Relaxed structures: P21/m ZrSe3(001) on F-43m ZnS(110)

1 cell of ZrSe3(001) on 1 of ZnS(110), with [010] along [1-10]; the film is strained by +1.0% and −0.9% in the plane and +0.2% along its normal. The learned potential PET-MAD placed the film on the substrate, for up to three pairs of terminations. DFT then relaxed up to 6 Å on each side of the interface, with the rest of the substrate held and the rest of the film rigid, and the same atoms of each slab alone.

The interface (10 S, 18 Se, 10 Zn and 6 Zr atoms), relaxed in r2SCAN+rVV10:
44
Lattice="3.7975 0 0 0 5.3705 0 0 0 60.48" pbc="T T F"
S 3.796 4.121 7.709
Zn 1.896 3.067 8.274
Zn 0.002 5.366 9.649
S 1.9 1.343 9.751
S 0.001 4.047 11.608
Zn 1.9 2.696 11.657
Zn 0 0 13.527
S 1.899 1.343 13.527
Zn 1.899 2.685 15.426
S 0 4.028 15.426
Zn 0 0 17.325
S 1.899 1.343 17.325
Zn 1.899 2.685 19.224
S 0 4.028 19.224
Zn 0.003 0.01 21.101
S 1.902 1.354 21.127
S 0.005 4.027 23.005
Zn 1.904 2.683 23.054
Zn 0.007 0.297 24.576
S 1.906 1.444 24.986
Se 0.017 4.773 27.461
Se 0.016 2.445 27.791
Zr 1.915 3.717 29.243
Se 1.915 1.028 30.236
Se 0.017 3.729 31.231
Zr 0.017 1.036 32.215
Se 1.925 5.236 33.832
Se 1.905 2.191 33.861
Se 0.013 0.74 37.113
Se 0.019 3.783 37.079
Zr 1.915 4.938 38.727
Se 1.915 2.255 39.711
Se 0.016 4.942 40.71
Zr 0.017 2.259 41.693
Se 1.925 1.089 43.311
Se 1.905 3.414 43.339
Se 0.013 1.963 46.592
Se 0.019 5.006 46.558
Zr 1.915 0.791 48.206
Se 1.918 3.479 49.2
Se 0.019 0.795 50.175
Zr 0.017 3.483 51.179
Se 1.923 2.311 52.8
Se 1.903 4.649 52.808

The strained slab of P21/m ZrSe3(001) alone (18 Se and 6 Zr atoms), relaxed in r2SCAN+rVV10:
24
Lattice="3.7975 0 0 0 5.3705 0 0 0 38.4" pbc="T T F"
Se 0.022 2.568 6.607
Se 0.018 4.919 6.624
Zr 1.919 3.737 8.24
Se 1.919 1.053 9.23
Se 0.02 3.736 10.222
Zr 0.02 1.052 11.209
Se 1.929 5.252 12.826
Se 1.908 2.207 12.855
Se 0.017 0.756 16.107
Se 0.023 3.798 16.073
Zr 1.918 4.954 17.721
Se 1.919 2.271 18.705
Se 0.02 4.958 19.704
Zr 0.02 2.275 20.688
Se 1.929 1.105 22.305
Se 1.908 3.43 22.334
Se 0.017 1.979 25.586
Se 0.023 5.021 25.552
Zr 1.918 0.807 27.2
Se 1.922 3.495 28.194
Se 0.023 0.811 29.169
Zr 0.021 3.499 30.173
Se 1.926 2.327 31.794
Se 1.906 4.665 31.802
